Relaxed structures: Fm-3m Au(111) on Pbcn BiVO4(001)

8 cells of Au(111) on 1 of BiVO4(001), with [1-21] along [100]; the film is strained by +2.5% and −0.4% in the plane and −1.5% along its normal. The learned potential PET-MAD placed the film on the substrate, for up to three pairs of terminations. DFT then relaxed up to 6 Å on each side of the interface, with the rest of the substrate held and the rest of the film rigid, and the same atoms of each slab alone.

The interface (40 Au, 14 Bi, 56 O and 14 V atoms), relaxed in r2SCAN+rVV10:
124
Lattice="5.0138 0 0 0 11.925 0 0 0 43.2" pbc="T T F"
O 0.518 3.656 6.771
O 1.986 9.62 6.771
O 4.021 5.944 7.09
O 3.493 11.914 7.094
V 4.989 4.732 7.856
V 2.53 10.696 7.856
Bi 4.909 1.335 8.066
Bi 2.612 7.294 8.065
O 1.387 5.548 8.671
O 1.118 11.508 8.675
O 4.153 3.76 9.024
O 3.367 9.725 9.024
O 1.723 2.328 9.556
O 0.782 8.289 9.554
O 3.84 0.531 9.796
O 3.684 6.488 9.791
Bi 2.537 4.543 10.538
Bi 4.986 10.506 10.534
V 2.498 1.334 10.663
V 0.007 7.296 10.662
O 1.264 0.426 11.486
O 1.243 6.39 11.485
O 3.213 2.396 11.744
O 4.304 8.357 11.741
O 0.726 3.663 12.15
O 1.78 9.624 12.151
O 3.735 5.558 12.363
O 3.786 11.52 12.363
Bi 0 1.413 13.239
V 0 4.702 13.239
Bi 2.507 7.375 13.239
V 2.507 10.665 13.239
O 1.279 5.558 14.115
O 1.228 11.52 14.115
O 4.276 3.655 14.34
O 3.244 9.617 14.34
O 1.769 2.308 14.767
O 0.737 8.27 14.767
O 3.786 0.405 14.991
O 3.735 6.367 14.991
V 2.507 1.26 15.867
Bi 2.507 4.55 15.867
V 0 7.223 15.867
Bi 0 10.512 15.867
O 1.228 0.405 16.744
O 1.279 6.367 16.744
O 3.244 2.308 16.968
O 4.276 8.27 16.968
O 0.737 3.655 17.395
O 1.769 9.617 17.395
O 3.735 5.558 17.62
O 3.786 11.52 17.62
Bi 0 1.413 18.496
V 0 4.702 18.496
Bi 2.507 7.375 18.496
V 2.507 10.665 18.496
O 1.278 5.558 19.388
O 1.228 11.52 19.388
O 4.284 3.655 19.578
O 3.236 9.619 19.578
O 0.719 8.326 20.046
O 1.787 2.36 20.05
O 3.75 6.396 20.249
O 3.773 0.434 20.252
V 2.529 1.305 21.131
Bi 2.465 4.554 21.135
V 4.992 7.27 21.125
Bi 0.043 10.522 21.135
O 1.234 0.453 22.002
O 1.277 6.423 21.997
O 3.304 2.314 22.233
O 4.214 8.277 22.229
O 0.822 3.714 22.608
O 1.687 9.665 22.614
O 3.667 5.624 22.971
O 3.851 11.587 22.974
V 0.019 4.737 23.721
Bi 2.485 7.326 23.739
V 2.488 10.695 23.724
Bi 0.016 1.358 23.756
O 1.072 5.772 24.614
O 1.429 11.724 24.617
O 4.337 3.655 24.768
O 3.188 9.618 24.773
Au 3.812 1.046 26.842
Au 3.719 7.002 26.859
Au 1.301 2.491 26.975
Au 3.735 4.017 27.015
Au 1.261 5.522 27.011
Au 1.217 8.458 26.978
Au 3.796 9.969 27.015
Au 1.254 11.491 27.016
Au 0.439 1.038 29.311
Au 2.97 2.503 29.3
Au 0.464 4.014 29.29
Au 2.96 5.506 29.291
Au 0.414 6.99 29.303
Au 2.943 8.473 29.3
Au 0.454 9.979 29.299
Au 2.966 11.478 29.279
Au 2.118 1.029 31.622
Au 4.625 2.519 31.622
Au 2.118 4.01 31.622
Au 4.625 5.501 31.622
Au 2.118 6.991 31.622
Au 4.625 8.482 31.622
Au 2.118 9.973 31.622
Au 4.625 11.463 31.622
Au 3.802 1.024 33.955
Au 1.295 2.515 33.955
Au 3.802 4.006 33.955
Au 1.295 5.496 33.955
Au 3.802 6.987 33.955
Au 1.295 8.477 33.955
Au 3.802 9.968 33.955
Au 1.295 11.459 33.955
Au 0.469 1.025 36.339
Au 2.975 2.516 36.339
Au 0.469 4.006 36.339
Au 2.975 5.497 36.339
Au 0.469 6.987 36.339
Au 2.975 8.478 36.339
Au 0.469 9.969 36.339
Au 2.975 11.459 36.339

The slab of Pbcn BiVO4(001) alone (14 Bi, 56 O and 14 V atoms), relaxed in r2SCAN+rVV10:
84
Lattice="5.0138 0 0 0 11.925 0 0 0 32" pbc="T T F"
O 0.518 3.656 6.901
O 1.986 9.62 6.902
O 4.021 5.944 7.221
O 3.493 11.914 7.224
V 4.989 4.732 7.987
V 2.53 10.696 7.987
Bi 4.909 1.335 8.196
Bi 2.612 7.294 8.195
O 1.387 5.548 8.801
O 1.118 11.508 8.806
O 4.153 3.76 9.154
O 3.367 9.725 9.154
O 1.723 2.328 9.686
O 0.782 8.289 9.685
O 3.84 0.531 9.926
O 3.684 6.488 9.922
Bi 2.537 4.543 10.668
Bi 4.986 10.506 10.665
V 2.498 1.334 10.793
V 0.007 7.296 10.792
O 1.264 0.426 11.617
O 1.243 6.39 11.615
O 3.213 2.396 11.874
O 4.304 8.357 11.872
O 0.726 3.663 12.28
O 1.78 9.624 12.281
O 3.735 5.558 12.493
O 3.786 11.52 12.493
Bi 0 1.413 13.37
V 0 4.702 13.37
Bi 2.507 7.375 13.37
V 2.507 10.665 13.37
O 1.279 5.558 14.246
O 1.228 11.52 14.246
O 4.276 3.655 14.47
O 3.244 9.617 14.47
O 1.769 2.308 14.897
O 0.737 8.27 14.897
O 3.786 0.405 15.122
O 3.735 6.367 15.122
V 2.507 1.26 15.998
Bi 2.507 4.55 15.998
V 0 7.223 15.998
Bi 0 10.512 15.998
O 1.228 0.405 16.874
O 1.279 6.367 16.874
O 3.244 2.308 17.098
O 4.276 8.27 17.098
O 0.737 3.655 17.526
O 1.769 9.617 17.526
O 3.735 5.558 17.75
O 3.786 11.52 17.75
Bi 0 1.413 18.626
V 0 4.702 18.626
Bi 2.507 7.375 18.626
V 2.507 10.665 18.626
O 1.255 5.583 19.526
O 1.251 11.544 19.526
O 4.294 3.659 19.716
O 3.227 9.622 19.716
O 1.809 2.395 20.113
O 0.697 8.359 20.113
O 3.772 0.43 20.391
O 3.748 6.393 20.391
V 2.519 1.329 21.193
V 5.002 7.292 21.192
Bi 2.462 4.552 21.334
Bi 0.044 10.514 21.332
O 1.176 0.535 22.071
O 1.331 6.498 22.071
O 3.284 2.329 22.309
O 4.237 8.29 22.308
O 0.837 3.77 22.839
O 1.669 9.731 22.839
O 3.598 5.56 23.195
O 3.92 11.523 23.195
Bi 0.113 1.367 23.782
Bi 2.394 7.331 23.782
V 0.007 4.757 24.008
V 2.499 10.719 24.009
O 1.528 0.006 24.762
O 0.976 5.971 24.761
O 4.479 3.682 25.092
O 3.042 9.644 25.093

The strained slab of Fm-3m Au(111) alone (40 Au atoms), relaxed in r2SCAN+rVV10:
40
Lattice="5.0138 0 0 0 11.925 0 0 0 23.04" pbc="T T F"
Au 3.775 1.037 6.871
Au 1.268 2.527 6.872
Au 3.775 4.018 6.872
Au 1.269 5.509 6.872
Au 3.775 7 6.872
Au 1.268 8.491 6.871
Au 3.774 9.981 6.871
Au 1.268 11.471 6.871
Au 0.465 1.036 9.204
Au 2.973 2.526 9.204
Au 0.466 4.017 9.204
Au 2.973 5.508 9.204
Au 0.466 6.999 9.204
Au 2.972 8.49 9.204
Au 0.465 9.98 9.204
Au 2.972 11.47 9.204
Au 2.142 1.035 11.524
Au 4.649 2.526 11.524
Au 2.142 4.016 11.524
Au 4.649 5.507 11.524
Au 2.142 6.997 11.524
Au 4.649 8.488 11.524
Au 2.142 9.979 11.524
Au 4.649 11.469 11.524
Au 3.825 1.031 13.856
Au 1.318 2.521 13.856
Au 3.825 4.012 13.856
Au 1.318 5.502 13.856
Au 3.825 6.993 13.856
Au 1.318 8.484 13.856
Au 3.825 9.974 13.856
Au 1.318 11.465 13.856
Au 0.492 1.031 16.24
Au 2.999 2.522 16.24
Au 0.492 4.012 16.24
Au 2.999 5.503 16.24
Au 0.492 6.994 16.24
Au 2.999 8.484 16.24
Au 0.492 9.975 16.24
Au 2.999 11.466 16.24
